Relaxed structures: Ia-3 Y2O3(110) on Fm-3m SnTe(110)

2 cells of Y2O3(110) on 6 of SnTe(110), with [001] along [1-1-1]; the film is strained by +3.7% and +3.7% in the plane and −2.6% along its normal. The learned potential PET-MAD placed the film on the substrate, for up to three pairs of terminations. DFT then relaxed up to 6 Å on each side of the interface, with the rest of the substrate held and the rest of the film rigid, and the same atoms of each slab alone.

The strained slab of Ia-3 Y2O3(110) alone (120 O and 80 Y atoms), relaxed in r2SCAN+rVV10:
200
Lattice="8.9622 6.3372 0 -8.9622 12.6744 0 0 0 30.24" pbc="T T F"
O 7.122 8.258 6.76
O -1.84 11.426 6.76
O -3.412 5.365 6.857
Y 2.508 7.889 6.897
O 2.517 10.114 6.937
Y -6.455 11.057 6.897
O -6.445 13.282 6.937
O -3.412 14.871 6.857
O 2.958 5.66 7.034
O -6.004 8.828 7.035
Y 0.267 1.128 7.058
Y 4.698 4.208 7.051
Y -4.264 7.377 7.051
O 0.451 8.252 7.117
Y 0.268 10.634 7.058
O 0.451 17.758 7.117
O 0.574 3.263 7.196
Y -1.555 4.096 7.198
O 0.574 12.769 7.196
Y -1.555 13.602 7.198
O 6.041 5.28 8.312
O -2.921 8.449 8.312
Y 4.098 10.609 8.365
Y -4.864 13.778 8.365
O 3.935 8.225 8.477
O -5.027 11.393 8.477
Y 1.639 4.523 8.587
O -0.418 5.561 8.612
Y 6.167 7.604 8.643
Y -2.795 10.773 8.643
Y 1.639 14.029 8.588
O -0.418 15.067 8.612
O 3.753 3.401 8.772
O 3.754 12.907 8.772
Y -0.742 7.806 8.909
Y -0.742 17.312 8.909
O 8.361 7.016 9.01
O 6.317 9.884 9
O -0.601 10.185 9.01
O -2.645 13.053 9
Y 4.882 4.718 10.339
Y -4.081 7.887 10.339
O 3.004 10.235 10.328
O -5.958 13.403 10.328
O 0.582 3.383 10.364
O 0.582 12.889 10.364
Y -1.33 4.683 10.531
O 2.687 5.579 10.472
Y 3.094 7.841 10.545
Y -5.868 11.01 10.545
Y -1.33 14.189 10.531
O 2.687 15.085 10.472
O 0.829 8.184 10.563
O 0.829 17.689 10.563
Y 0.76 1.102 10.742
O 5.298 6.909 10.684
O -1.976 6.961 10.692
O -3.664 10.077 10.684
Y 0.76 10.607 10.742
O -1.976 16.467 10.692
O 6.171 10.151 12.023
O -2.791 13.32 12.023
O 4.14 3.606 12.097
Y 1.843 4.242 12.108
O 4.14 13.111 12.097
Y 1.843 13.748 12.108
O 8.094 6.818 12.241
O -0.868 9.986 12.241
Y -0.533 7.648 12.332
Y 3.947 10.818 12.331
Y -5.015 13.987 12.331
Y -0.533 17.153 12.332
O -0.199 5.312 12.424
O -0.199 14.818 12.424
O 1.726 1.979 12.639
Y 6.054 7.891 12.555
O 3.755 8.526 12.565
Y -2.909 11.059 12.555
O 1.726 11.485 12.639
O -5.207 11.695 12.565
Y -1.816 4.696 13.933
Y -1.816 14.202 13.933
O 2.588 5.194 13.987
O 0.885 8.343 13.984
O -8.078 11.512 13.984
O 2.588 14.7 13.987
O -1.894 7.092 14.097
O -1.894 16.598 14.097
Y 0.278 1.093 14.153
Y 4.794 4.288 14.153
O 5.207 6.557 14.209
Y -4.168 7.457 14.153
O -3.756 9.726 14.209
Y 0.278 10.598 14.153
O -1.65 2.418 14.322
O 4.91 11.41 14.321
O -1.65 11.924 14.322
O -4.052 14.579 14.321
Y 2.981 7.427 14.373
Y -5.982 10.595 14.373
O 1.595 2.163 15.665
O -0.519 5.064 15.74
O 1.595 11.669 15.665
O -0.519 14.57 15.74
Y -0.351 7.442 15.75
Y -0.351 16.948 15.75
O 4.097 8.742 15.885
O -4.865 11.91 15.885
Y 1.707 4.483 15.975
Y 6.191 7.648 15.975
Y -2.772 10.816 15.975
Y 1.707 13.989 15.975
O 8.281 6.556 16.067
O -0.681 9.724 16.067
O 3.933 3.899 16.209
Y 3.765 11.025 16.198
O 3.933 13.405 16.209
Y -5.197 14.194 16.198
O 1.82 6.799 16.285
O 1.82 16.305 16.285
Y 0.438 1.535 17.577
O 5.065 6.543 17.628
O -1.496 7.058 17.629
O -3.897 9.711 17.628
Y 0.438 11.041 17.577
O -1.496 16.564 17.629
O 7.171 8.743 17.741
O -1.792 11.912 17.741
Y -1.379 4.671 17.797
Y 3.14 7.868 17.797
Y -5.822 11.037 17.797
Y -1.379 14.177 17.797
O 5.307 11.378 17.854
O -3.655 14.547 17.854
O 0.827 3.768 17.964
Y 5.23 4.262 18.017
Y -3.733 7.431 18.017
O 2.53 10.127 17.965
O -6.432 13.296 17.965
O 0.827 13.274 17.964
O 1.71 6.964 19.3
O 1.71 16.47 19.3
O 8.627 6.775 19.371
Y 6.335 7.405 19.391
O -0.336 9.944 19.371
Y -2.627 10.574 19.391
O 3.615 3.661 19.543
O 3.615 13.167 19.543
Y -0.535 7.654 19.586
Y 3.953 10.829 19.606
Y -5.009 13.998 19.606
Y -0.536 17.16 19.586
O 4.302 8.491 19.683
O -4.66 11.659 19.683
Y 1.574 4.755 19.799
Y 1.574 14.261 19.799
O 6.206 5.133 19.931
O -0.715 5.365 19.859
O -2.756 8.301 19.931
O -0.715 14.87 19.859
Y 2.727 7.907 21.243
O 7.131 8.405 21.238
Y -6.235 11.075 21.243
O -1.831 11.574 21.238
O -3.583 5.177 21.308
O 2.609 10.239 21.339
O -6.353 13.407 21.339
O -3.583 14.683 21.308
Y 0.35 1.126 21.454
O 0.734 3.437 21.543
Y 0.35 10.632 21.454
O 0.734 12.943 21.543
Y 4.749 4.244 21.562
O 2.822 5.587 21.644
Y -4.213 7.413 21.562
O 0.438 8.267 21.554
O -6.14 8.756 21.644
O 0.438 17.773 21.554
Y -1.458 4.36 21.826
Y -1.458 13.866 21.826
O 6.16 5.322 22.895
O 4.08 8.277 22.903
O -2.802 8.49 22.895
O -4.883 11.446 22.903
Y 4.24 10.571 22.962
Y -4.722 13.739 22.962
Y 1.729 4.494 23.101
Y 6.249 7.74 23.106
Y -2.713 10.909 23.106
Y 1.729 14 23.101
O 3.48 3.186 23.23
O -0.195 5.732 23.177
O 3.48 12.691 23.23
O -0.195 15.238 23.177
Y -0.787 7.962 23.271
Y -0.787 17.468 23.271
O 8.414 6.971 23.414
O -0.549 10.139 23.414
O 6.273 9.909 23.487
O -2.689 13.078 23.487

The interface (120 O, 60 Sn, 60 Te and 80 Y atoms), relaxed in r2SCAN+rVV10:
320
Lattice="8.9622 6.3372 0 -8.9622 12.6744 0 0 0 53.76" pbc="T T F"
Te -2.244 6.263 7.181
Te 2.237 6.263 7.181
Te 6.718 6.263 7.181
Te -6.725 12.6 7.181
Te -2.244 12.6 7.181
Te 2.237 12.6 7.181
Sn -2.241 3.332 7.276
Sn 2.24 3.332 7.276
Sn -6.722 9.669 7.276
Sn -2.241 9.669 7.276
Sn 2.24 9.669 7.276
Sn -2.241 16.006 7.276
Sn -4.479 6.334 9.213
Sn 0.003 6.334 9.213
Sn 4.484 6.334 9.213
Sn -8.96 12.671 9.213
Sn -4.479 12.671 9.213
Sn 0.003 12.671 9.213
Te -0.003 3.12 9.288
Te -4.484 9.457 9.288
Te -0.003 9.457 9.288
Te 4.478 9.457 9.288
Te -4.484 15.794 9.288
Te -0.003 15.794 9.288
Sn -2.241 3.169 11.665
Sn 2.24 3.169 11.665
Te -2.241 6.337 11.665
Te 2.24 6.337 11.665
Te 6.722 6.337 11.665
Sn -6.722 9.506 11.665
Sn -2.24 9.506 11.665
Sn 2.24 9.506 11.665
Te -6.722 12.674 11.665
Te -2.24 12.674 11.665
Te 2.24 12.674 11.665
Sn -2.241 15.843 11.665
Sn 0 0 13.906
Te 0 3.169 13.906
Te 4.481 3.169 13.906
Sn -4.481 6.337 13.906
Sn 0 6.337 13.906
Sn 4.481 6.337 13.906
Te -4.481 9.506 13.906
Te 0 9.506 13.906
Te 4.481 9.506 13.906
Sn -4.481 12.674 13.906
Sn 0 12.674 13.906
Te 0 15.843 13.906
Sn -2.241 3.169 16.146
Sn 2.24 3.169 16.146
Te -2.241 6.337 16.146
Te 2.24 6.337 16.146
Te 6.722 6.337 16.146
Sn -6.722 9.506 16.146
Sn -2.24 9.506 16.146
Sn 2.24 9.506 16.146
Te -6.722 12.674 16.146
Te -2.24 12.674 16.146
Te 2.24 12.674 16.146
Sn -2.241 15.843 16.146
Sn 0 0 18.387
Te 0 3.169 18.387
Te 4.481 3.169 18.387
Sn -4.481 6.337 18.387
Sn 0 6.337 18.387
Sn 4.481 6.337 18.387
Te -4.481 9.506 18.387
Te 0 9.506 18.387
Te 4.481 9.506 18.387
Sn -4.481 12.674 18.387
Sn 0 12.674 18.387
Te 0 15.843 18.387
Sn -2.241 3.169 20.628
Sn 2.24 3.169 20.628
Te -2.241 6.337 20.628
Te 2.24 6.337 20.628
Te 6.722 6.337 20.628
Sn -6.722 9.506 20.628
Sn -2.24 9.506 20.628
Sn 2.24 9.506 20.628
Te -6.722 12.674 20.628
Te -2.24 12.674 20.628
Te 2.24 12.674 20.628
Sn -2.241 15.843 20.628
Sn -4.487 12.575 22.729
Te -4.501 9.533 22.777
Te 0.03 9.525 22.843
Te 4.537 9.51 22.836
Sn -0.07 12.577 22.811
Sn 4.537 12.552 22.77
Te -0.011 15.879 22.769
Sn -0.073 18.957 22.771
Te -0.003 3.214 22.856
Te 4.414 3.182 22.917
Sn 0.107 6.236 22.892
Sn 4.303 6.272 22.926
Te -2.353 6.379 25.011
Te 6.783 6.392 24.99
Sn -2.335 9.531 25.052
Sn -2.159 15.77 25.112
Sn 2.227 15.851 25.134
Sn 2.29 3.227 25.188
Sn 2.377 9.352 25.195
Te -2.182 12.691 25.156
Te 2.194 12.685 25.174
Te 2.306 6.324 25.289
Te -6.624 12.711 25.332
Sn -2.188 3.237 25.428
Sn -0.073 18.898 26.874
Te 0.01 9.509 27.043
Sn 4.503 12.554 27.012
Sn -0.037 12.44 27.141
Te -4.416 15.709 27.149
Te -4.554 9.505 27.151
Te 0.041 15.945 27.265
Te 4.506 9.559 27.47
Te -0.088 3.441 27.721
Sn 4.765 5.891 27.654
Sn -5.256 12.135 28.106
Sn -1.46 5.923 28.555
O -6.557 11.525 29.644
O 4.34 5.411 29.674
O -2.663 4.989 30.032
O 2.183 8.152 30.021
O -4.593 8.375 29.981
Y 0.093 8.831 30.023
Y 0.097 18.264 29.992
Y 6.773 9.025 30.085
Y 2.277 15.397 30.089
Y 2.211 5.948 30.208
O -0.187 6.561 30.188
O 7.16 6.793 30.22
Y -2.233 12.29 30.181
O -2.852 14.374 30.239
O -1.773 10.038 30.344
Y -4.633 15.728 30.326
Y 4.286 12.618 30.355
O 2.105 13.241 30.407
O 2.196 3.793 30.547
O 0.135 16.251 30.635
Y 5.479 6.186 31.572
Y -3.478 9.34 31.574
O -0.87 3.414 31.671
O 5.382 8.542 31.728
O -0.838 12.949 31.686
O -8.047 12.956 31.699
Y 3.063 8.937 31.844
O 0.887 9.855 31.76
O -3.604 11.718 31.785
Y -1.461 15.209 31.783
Y -1.487 5.658 31.907
Y -5.885 12.116 31.869
O 5.551 3.928 31.968
O -5.823 9.808 32
O 3.482 11.196 31.966
O -5.491 14.353 31.968
Y 1.302 2.562 32.074
O 3.222 6.528 32.064
O -3.345 6.997 32.054
Y 1.287 12.087 32.067
O -0.126 6.791 33.319
O -0.15 16.31 33.444
O 6.705 6.53 33.452
Y 6.901 8.862 33.477
O -2.241 9.705 33.491
Y -2.067 12.065 33.495
O 2.376 3.874 33.648
O 2.39 13.393 33.624
Y -0.015 9.145 33.722
Y 4.446 12.285 33.713
Y -4.495 15.455 33.697
Y -0.016 18.593 33.707
O -2.386 4.822 33.803
O -2.408 14.366 33.763
Y 2.057 6.154 33.933
O 2.208 8.521 33.934
O -6.748 11.718 33.928
Y 2.021 15.679 33.898
O 0.085 1.922 33.998
O 0.083 11.452 34.017
Y -1.292 6.17 35.295
O 5.736 8.524 35.348
O 3.335 11.178 35.346
O -3.226 11.693 35.348
O -5.627 14.346 35.346
Y -1.292 15.676 35.295
Y 1.41 2.997 35.515
O 5.44 3.872 35.459
Y 5.852 6.138 35.516
O -3.522 7.041 35.459
Y -3.11 9.306 35.516
Y 1.41 12.503 35.515
O 3.577 6.507 35.572
O -5.386 9.676 35.572
O 0.8 5.256 35.683
O -0.903 8.403 35.683
Y 3.499 8.897 35.735
Y -5.463 12.066 35.735
O 0.8 14.762 35.683
O -0.903 17.909 35.683
O -0.041 2.112 37.028
O -0.041 11.617 37.028
O -2.072 5.072 37.103
Y 4.593 12.045 37.113
O -2.072 14.578 37.103
Y -4.369 15.214 37.113
O 1.882 8.284 37.246
O -7.08 11.452 37.246
Y 2.217 5.945 37.337
Y 6.698 9.116 37.336
Y -2.264 12.284 37.336
Y 2.217 15.451 37.337
O 2.552 3.61 37.429
O 2.552 13.116 37.429
O 6.506 6.824 37.57
Y -0.158 9.357 37.56
O 4.476 9.783 37.645
O -2.457 9.992 37.57
O -4.486 12.951 37.645
Y -0.158 18.863 37.56
Y 0.934 2.994 38.938
Y 0.934 12.5 38.938
O 3.635 6.641 38.99
O -3.624 6.66 38.992
O -5.327 9.809 38.99
O -3.624 16.166 38.992
O 0.857 5.389 39.102
O 0.857 14.895 39.102
Y -1.418 5.755 39.158
O -1.005 8.023 39.214
Y 3.028 8.896 39.158
Y -5.934 12.065 39.158
Y -1.418 15.261 39.158
O -1.005 17.529 39.214
O -1.301 3.37 39.326
O 1.101 10.222 39.327
O -1.301 12.876 39.326
O -7.861 13.39 39.327
Y 5.731 5.724 39.378
Y -3.231 8.893 39.378
O 2.231 3.361 40.746
O 4.346 9.967 40.671
O 2.231 12.867 40.746
O -4.617 13.136 40.671
Y 2.399 5.74 40.756
Y 2.399 15.246 40.756
O 6.848 7.039 40.89
O -2.114 10.208 40.89
Y -0.021 9.114 40.981
Y 4.457 12.286 40.98
Y -4.505 15.455 40.98
Y -0.021 18.62 40.981
O 2.07 8.022 41.072
O -6.892 11.19 41.072
O -2.278 5.365 41.214
Y 6.516 9.323 41.204
Y -2.447 12.492 41.204
O -2.278 14.871 41.214
O 4.571 5.097 41.29
O -4.391 8.265 41.29
O 1.218 5.356 42.626
O -1.155 7.983 42.616
Y 3.2 9.349 42.575
Y -5.762 12.518 42.575
O 1.218 14.861 42.626
O -1.155 17.488 42.616
O 0.937 0.716 42.743
O 0.937 10.222 42.743
Y 1.364 2.965 42.769
O -0.903 3.335 42.841
Y 5.874 6.185 42.788
Y -3.088 9.354 42.788
Y 1.364 12.471 42.769
O -0.903 12.841 42.841
O 5.29 8.421 42.948
O -3.672 11.589 42.948
Y -0.984 5.697 42.975
O 3.595 11.591 42.985
O -5.367 14.759 42.985
Y -0.984 15.203 42.975
O 4.372 5.322 44.318
O 2.349 8.212 44.308
O -4.591 8.49 44.318
O -6.613 11.381 44.308
Y 0.055 8.874 44.411
Y 0.055 18.38 44.411
O -2.6 5.068 44.543
O -2.6 14.574 44.543
Y 2.17 5.942 44.681
O 7.006 6.75 44.706
Y 6.714 9.039 44.734
O -1.956 9.918 44.706
Y -2.248 12.207 44.734
Y 2.17 15.447 44.681
O 1.999 3.631 44.839
O 1.999 13.136 44.839
O -0.065 6.604 45.004
Y 4.313 12.491 44.959
Y -4.65 15.66 44.959
O -0.066 16.11 45.004
Y 5.243 6.165 46.133
O 5.176 8.456 46.126
Y -3.719 9.333 46.133
O -3.786 11.625 46.126
O 0.866 9.844 46.2
O -8.097 13.013 46.2
O -0.739 3.566 46.295
Y -1.522 5.69 46.271
Y 3.059 8.876 46.266
Y -5.903 12.044 46.266
O -0.739 13.071 46.295
Y -1.522 15.196 46.271
Y 1.214 2.398 46.433
O 3.316 11.175 46.386
Y 1.213 11.904 46.433
O -5.646 14.343 46.386
O -3.135 7.162 46.472
O -3.135 16.668 46.472
O 3.097 6.622 46.56
O -5.865 9.791 46.56

The strained slab of Ia-3 Y2O3(110) alone (120 O and 80 Y atoms), relaxed in r2SCAN+rVV10:
200
Lattice="8.9622 6.3372 0 -8.9622 12.6744 0 0 0 30.24" pbc="T T F"
O 4.382 5.291 6.756
O 2.323 8.278 6.824
O -4.58 8.459 6.756
O -6.639 11.447 6.824
O -2.891 4.892 7.025
Y 0.193 8.784 6.985
O -2.891 14.398 7.025
Y 0.193 18.29 6.985
Y 2.332 5.986 7.139
O 7.254 6.921 7.08
Y 6.724 9.146 7.149
O -1.709 10.089 7.079
Y -2.238 12.315 7.149
Y 2.332 15.492 7.139
Y 4.333 3.151 7.293
O 2.119 3.768 7.347
Y 4.333 12.657 7.293
O 2.119 13.274 7.347
O 0.023 6.711 7.362
O 0.023 16.216 7.362
Y 5.532 6.189 8.425
Y -3.43 9.358 8.425
O -0.843 3.473 8.598
O -0.843 12.979 8.599
Y -1.465 5.732 8.691
O 5.399 8.557 8.702
O 0.905 9.83 8.693
O -3.564 11.725 8.702
O -8.058 12.998 8.693
Y -1.465 15.238 8.692
Y 3.091 8.968 8.789
Y -5.871 12.137 8.789
O -3.359 7.081 8.935
O 3.475 11.229 8.904
O -5.487 14.398 8.904
O -3.359 16.587 8.935
Y 1.319 2.605 9.005
O 3.251 6.603 9.002
O -5.711 9.771 9.002
Y 1.319 12.111 9.005
O -0.137 6.816 10.311
O -0.137 16.322 10.311
O 6.737 6.552 10.381
Y 6.922 8.907 10.442
O -2.225 9.72 10.381
Y -2.04 12.075 10.442
O 2.393 3.904 10.556
Y 4.484 12.298 10.639
O 2.393 13.41 10.556
Y -4.478 15.466 10.639
O -2.39 4.866 10.693
Y -0.008 9.125 10.66
O -2.39 14.372 10.693
Y -0.008 18.631 10.66
O 0.094 1.968 10.936
Y 2.049 6.185 10.855
O 2.22 8.548 10.867
O 0.094 11.473 10.936
O -6.742 11.716 10.867
Y 2.049 15.691 10.855
Y -1.281 6.186 12.223
Y -1.281 15.691 12.223
O 5.747 8.54 12.275
O 3.346 11.193 12.274
O -3.215 11.708 12.275
O -5.616 14.362 12.274
Y 1.421 3.013 12.443
O 5.452 3.888 12.387
Y 5.864 6.153 12.443
O -3.51 7.056 12.387
Y -3.098 9.322 12.443
Y 1.421 12.519 12.443
O 3.588 6.523 12.5
O -5.374 9.692 12.5
O 0.812 5.272 12.611
O -0.891 8.419 12.611
O 0.812 14.778 12.611
O -0.891 17.925 12.611
Y 3.511 8.913 12.663
Y -5.451 12.081 12.663
O -0.029 2.127 13.956
O -2.06 5.088 14.03
O -0.029 11.633 13.956
Y 4.605 12.061 14.041
O -2.06 14.593 14.03
Y -4.357 15.23 14.041
O 1.894 8.3 14.174
O -7.068 11.468 14.174
Y 2.229 5.961 14.265
Y 6.71 9.132 14.264
Y -2.253 12.3 14.264
Y 2.229 15.467 14.265
O 2.563 3.626 14.357
O 2.563 13.132 14.357
O 6.517 6.84 14.498
Y -0.146 9.373 14.488
O -2.445 10.008 14.498
Y -0.146 18.879 14.488
O 4.488 9.799 14.572
O -4.474 12.967 14.572
Y 0.946 3.01 15.866
O -3.612 6.676 15.92
O 3.647 6.657 15.918
O -5.315 9.825 15.918
Y 0.946 12.515 15.866
O -3.612 16.182 15.92
O 0.869 5.405 16.03
O 0.868 14.911 16.03
Y -1.406 5.771 16.086
O -0.993 8.039 16.142
Y 3.04 8.912 16.086
Y -5.922 12.08 16.086
Y -1.406 15.276 16.086
O -0.993 17.545 16.142
O -1.29 3.386 16.254
Y 5.743 5.74 16.306
Y -3.219 8.909 16.306
O 1.113 10.238 16.255
O -1.29 12.892 16.254
O -7.85 13.406 16.255
O 4.357 9.983 17.599
O -4.605 13.151 17.599
O 2.243 3.377 17.673
Y 2.411 5.756 17.683
O 2.243 12.883 17.673
Y 2.411 15.262 17.683
O 6.86 7.055 17.818
O -2.103 10.224 17.818
Y -0.009 9.13 17.909
Y 4.469 12.302 17.908
Y -4.493 15.47 17.908
Y -0.009 18.636 17.909
O 2.082 8.038 18
O -6.88 11.206 18
O -2.267 5.381 18.142
Y 6.527 9.339 18.132
Y -2.435 12.507 18.132
O -2.267 14.887 18.142
O 4.582 5.113 18.218
O -4.38 8.281 18.218
O -1.143 7.998 19.544
Y 3.212 9.365 19.503
Y -5.75 12.534 19.503
O -1.143 17.504 19.544
O 1.229 5.372 19.554
O 1.229 14.877 19.554
O 0.949 0.732 19.671
Y 1.376 2.981 19.697
Y 5.886 6.201 19.716
Y -3.076 9.369 19.716
O 0.949 10.237 19.671
Y 1.376 12.487 19.697
O -0.891 3.351 19.769
O -0.891 12.857 19.769
Y -0.972 5.713 19.903
O 5.302 8.437 19.876
O -3.66 11.605 19.876
O 3.607 11.606 19.913
O -5.355 14.775 19.913
Y -0.972 15.219 19.903
O 4.383 5.337 21.246
O 2.361 8.228 21.236
O -4.579 8.506 21.246
O -6.601 11.397 21.236
Y 0.067 8.89 21.339
Y 0.067 18.396 21.339
O -2.588 5.084 21.471
O -2.588 14.59 21.471
Y 2.182 5.957 21.608
O 7.018 6.766 21.634
O -1.944 9.934 21.634
Y 2.182 15.463 21.608
Y 6.726 9.055 21.662
Y -2.236 12.223 21.662
O 2.011 3.646 21.767
O 2.011 13.152 21.767
O -0.054 6.62 21.932
Y 4.324 12.507 21.887
Y -4.638 15.676 21.887
O -0.054 16.126 21.932
Y 5.255 6.18 23.061
O 5.188 8.472 23.054
Y -3.707 9.349 23.061
O 0.877 9.86 23.128
O -3.775 11.641 23.054
O -8.085 13.028 23.128
O -0.727 3.581 23.223
Y -1.51 5.706 23.199
Y 3.071 8.891 23.194
Y -5.891 12.06 23.194
O -0.727 13.087 23.223
Y -1.51 15.212 23.199
O 3.327 11.19 23.314
O -5.635 14.359 23.314
Y 1.225 2.414 23.361
O -3.123 7.178 23.4
Y 1.225 11.919 23.361
O -3.123 16.684 23.4
O 3.109 6.638 23.488
O -5.853 9.807 23.488
